Relaxed structures: Pm-3m LaB6(111) on I41/amd Mo2N(001)

3 cells of LaB6(111) on 5 of Mo2N(001), with [10-1] along [110]; the film is strained by +2.6% and −1.3% in the plane and −0.4% along its normal. The learned potential PET-MAD placed the film on the substrate, for up to three pairs of terminations. DFT then relaxed up to 6 Å on each side of the interface, with the rest of the substrate held and the rest of the film rigid, and the same atoms of each slab alone.

The interface (90 B, 15 La, 60 Mo and 30 N atoms), relaxed in r2SCAN+rVV10:
195
Lattice="4.2552 4.2552 0 -12.7657 8.5105 0 0 0 35.84" pbc="T T F"
N -0.026 2.052 6.692
N -8.537 6.308 6.692
N -4.282 6.308 6.692
N -0.026 6.308 6.692
N -8.537 10.563 6.692
Mo -2.152 2.256 6.987
Mo 2.103 2.256 6.987
Mo -4.269 4.224 7.034
Mo -0.014 4.224 7.034
Mo -6.408 6.511 6.987
Mo -2.152 6.511 6.987
Mo -8.525 8.479 7.034
Mo -4.269 8.479 7.034
Mo -6.408 10.767 6.987
Mo -8.525 12.735 7.034
Mo -2.151 4.263 8.743
Mo 2.104 4.263 8.743
Mo -10.662 8.518 8.743
Mo -6.407 8.518 8.743
Mo -2.151 8.518 8.743
Mo -0.03 2.08 8.861
Mo -8.54 6.335 8.861
Mo -4.285 6.335 8.861
Mo -0.029 6.335 8.861
Mo -8.54 10.59 8.861
N -2.166 2.107 8.983
N 2.089 2.107 8.983
N -6.421 6.362 8.983
N -2.166 6.362 8.983
N -6.421 10.617 8.983
Mo -0.034 0.022 10.788
Mo -4.289 4.278 10.788
Mo -0.034 4.277 10.788
Mo -8.544 8.533 10.788
Mo -4.289 8.533 10.788
N -2.178 4.256 10.869
N 2.077 4.256 10.869
N -10.689 8.511 10.869
N -6.433 8.511 10.869
N -2.178 8.511 10.869
Mo -2.111 2.131 11.053
Mo -6.366 6.386 11.053
Mo -2.111 6.386 11.053
Mo -10.621 10.641 11.053
Mo -6.366 10.641 11.053
Mo -8.511 10.644 12.643
Mo -0.003 2.134 12.696
Mo -8.497 6.379 12.744
Mo -4.24 6.381 12.678
Mo -0.004 6.384 12.7
N -4.265 4.253 12.928
N -0.024 4.261 12.899
N 4.231 4.268 12.864
Mo -10.65 8.499 12.946
N -8.512 8.506 12.873
Mo -6.361 8.504 12.949
N -4.239 8.491 12.919
Mo -2.157 4.247 12.963
Mo 2.102 4.245 12.953
Mo -2.126 8.504 12.98
Mo -6.384 10.625 14.519
N -4.251 6.368 14.729
N -8.523 10.627 14.686
N -0.006 2.123 14.785
Mo -2.166 6.421 14.828
N -0.013 6.404 14.759
Mo -2.164 2.102 14.894
N -8.511 6.378 14.889
Mo -6.343 6.385 14.897
Mo -10.619 10.637 14.905
Mo -0.039 4.214 15.031
Mo 4.181 4.244 14.96
Mo -8.457 8.51 15.001
Mo -4.34 4.243 15.093
Mo -4.248 8.557 15.092
N -6.421 10.654 16.461
Mo -10.753 8.42 16.7
Mo -6.479 8.66 16.737
Mo -6.359 4.248 16.82
Mo -1.972 4.248 16.778
Mo 2.096 4.22 16.811
Mo -8.53 10.688 16.767
Mo -0.068 2.024 16.852
Mo -0.034 6.089 16.858
Mo -4.315 6.44 16.864
N -2.17 6.402 16.893
N -2.192 2.143 16.973
N -6.482 6.446 17.004
Mo -8.665 6.644 17.026
N -10.682 10.59 16.977
B -6.285 6.182 18.554
B -7.671 11.85 18.628
B -10.244 7.166 18.735
B -7.304 10.139 18.745
B -0.263 3.214 18.819
B 0.934 4.452 18.772
B -0.74 4.839 18.81
B -5.831 4.526 18.995
B -4.631 5.692 18.983
La -10.365 10.229 19.431
La -3.25 3.18 19.492
La -4.625 8.752 19.466
B -0.62 1.794 19.687
B 4.108 4.303 19.668
B 2.35 4.784 19.676
B -7.253 7.12 19.655
B -8.951 7.568 19.724
B -7.691 8.853 19.743
B -1.62 5.759 19.848
B -3.303 6.186 19.865
B -2.049 7.447 19.869
B 0.115 1.039 21.138
B 3.096 4.021 21.121
B -1.583 1.475 21.173
B -8.214 6.836 21.166
B -6.955 8.099 21.161
B -8.669 8.538 21.189
B -2.571 5.463 21.306
B -1.323 6.712 21.302
B -3.013 7.148 21.309
La 0.052 4.095 21.629
La -7.023 11.157 21.614
La -5.599 5.471 21.732
B 1.429 1.443 22.139
B 2.694 2.708 22.133
B -2.527 2.414 22.184
B -4.238 2.867 22.206
B -2.982 4.123 22.208
B -3.966 8.102 22.231
B -5.665 8.537 22.164
B -9.62 9.497 22.171
B -4.398 9.803 22.167
B 1.69 2.448 23.582
B -2.264 3.402 23.63
B -3.969 3.85 23.633
B 0.737 6.405 23.627
B -4.968 7.846 23.628
B -3.706 9.107 23.631
B -10.633 9.251 23.596
B -5.412 9.549 23.597
B -9.364 10.517 23.594
La -0.913 0.794 24.095
La -2.331 6.468 24.095
La -8.005 7.886 24.095
B 0.723 3.395 24.564
B -0.942 3.819 24.558
B -4.95 4.813 24.564
B 0.312 5.096 24.566
B -6.615 5.238 24.558
B -5.362 6.514 24.566
B -11.036 7.933 24.566
B -6.369 10.487 24.564
B -8.034 10.911 24.558
B -0.243 3.122 26.017
B 1.017 4.383 26.012
B -5.917 4.541 26.017
B -0.683 4.823 26.006
B -4.657 5.801 26.012
B -6.356 6.241 26.006
B -10.331 7.219 26.012
B -7.335 10.214 26.017
B -7.775 11.915 26.006
La -3.287 3.16 26.419
La -4.705 8.834 26.419
La -10.379 10.252 26.419
B -0.659 1.784 26.977
B 4.033 4.36 26.989
B 2.354 4.797 26.973
B -1.641 5.779 26.989
B -3.32 6.215 26.973
B -7.315 7.197 26.989
B -2.077 7.458 26.977
B -8.994 7.633 26.973
B -7.751 8.876 26.977
B -1.638 1.522 28.449
B -3.056 7.196 28.449
B -8.73 8.614 28.449
B 0.028 1.086 28.47
B 3.049 4.107 28.465
B -2.624 5.526 28.465
B -1.39 6.76 28.47
B -8.298 6.944 28.465
B -7.064 8.178 28.47
La 0.007 4.115 28.771
La -5.667 5.533 28.771
La -7.085 11.207 28.771
B 1.448 1.542 29.177
B -2.668 2.55 29.169
B 2.593 2.692 29.179
B -4.226 2.961 29.177
B -3.081 4.111 29.179
B -4.087 8.224 29.169
B -5.644 8.635 29.177
B -9.76 9.642 29.169
B -4.499 9.784 29.179

The strained slab of Pm-3m LaB6(111) alone (90 B and 15 La atoms), relaxed in r2SCAN+rVV10:
105
Lattice="4.2552 4.2552 0 -12.7657 8.5105 0 0 0 24" pbc="T T F"
B -0.178 3.125 6.904
B 0.968 4.271 6.901
B -5.852 4.543 6.904
B -0.595 4.689 6.907
B -4.705 5.69 6.901
B -6.269 6.108 6.907
B -10.379 7.109 6.901
B -7.27 10.217 6.904
B -7.687 11.782 6.907
La -3.286 3.121 7.337
La -4.704 8.795 7.337
La -10.378 10.213 7.337
B -0.64 1.719 7.644
B 2.374 4.732 7.642
B -3.299 6.15 7.642
B -2.058 7.393 7.644
B -8.973 7.569 7.642
B -7.731 8.811 7.644
B 4.059 4.288 7.672
B -1.614 5.707 7.672
B -7.288 7.125 7.672
B 0.064 1.031 9.12
B -1.634 1.47 9.103
B 3.059 4.027 9.119
B -2.615 5.445 9.119
B -1.355 6.705 9.12
B -8.288 6.864 9.119
B -3.052 7.143 9.103
B -7.028 8.123 9.12
B -8.726 8.562 9.103
La 0.008 4.08 9.698
La -5.665 5.499 9.698
La -7.084 11.173 9.698
B 1.383 1.449 10.081
B -2.584 2.42 10.088
B 2.642 2.709 10.081
B -4.291 2.867 10.081
B -3.032 4.128 10.081
B -4.002 8.093 10.088
B -5.71 8.541 10.081
B -9.676 9.511 10.088
B -4.45 9.801 10.081
B 1.65 2.439 11.522
B -2.319 3.414 11.529
B -4.024 3.858 11.522
B 0.678 6.412 11.528
B -4.996 7.83 11.528
B -3.737 9.087 11.529
B -10.67 9.248 11.528
B -5.442 9.531 11.522
B -9.411 10.506 11.529
La -0.957 0.79 12.014
La -2.375 6.464 12.014
La -8.049 7.883 12.014
B 0.68 3.391 12.482
B -0.985 3.815 12.477
B -4.994 4.81 12.482
B 0.268 5.092 12.485
B -6.659 5.234 12.477
B -5.406 6.511 12.485
B -11.079 7.929 12.485
B -6.412 10.483 12.482
B -8.077 10.908 12.477
B -0.287 3.119 13.936
B 0.973 4.379 13.93
B -5.96 4.537 13.936
B -0.726 4.819 13.925
B -4.701 5.797 13.93
B -6.4 6.238 13.925
B -10.374 7.216 13.93
B -7.379 10.211 13.936
B -7.818 11.911 13.925
La -3.331 3.157 14.338
La -4.749 8.831 14.338
La -10.423 10.249 14.338
B -0.703 1.781 14.896
B 3.989 4.357 14.907
B 2.31 4.793 14.892
B -1.685 5.775 14.907
B -3.364 6.212 14.892
B -7.358 7.194 14.907
B -2.121 7.454 14.896
B -9.037 7.63 14.892
B -7.795 8.873 14.896
B -0.015 1.082 16.388
B -1.682 1.519 16.368
B 3.006 4.104 16.384
B -2.668 5.522 16.384
B -1.434 6.756 16.388
B -8.341 6.941 16.384
B -3.1 7.192 16.368
B -7.107 8.174 16.388
B -8.774 8.611 16.368
La -0.037 4.111 16.69
La -5.711 5.53 16.69
La -7.129 11.203 16.69
B 1.404 1.539 17.096
B -2.712 2.547 17.088
B 2.549 2.689 17.098
B -4.27 2.957 17.096
B -3.124 4.107 17.098
B -4.13 8.22 17.088
B -5.688 8.631 17.096
B -9.804 9.639 17.088
B -4.543 9.781 17.098
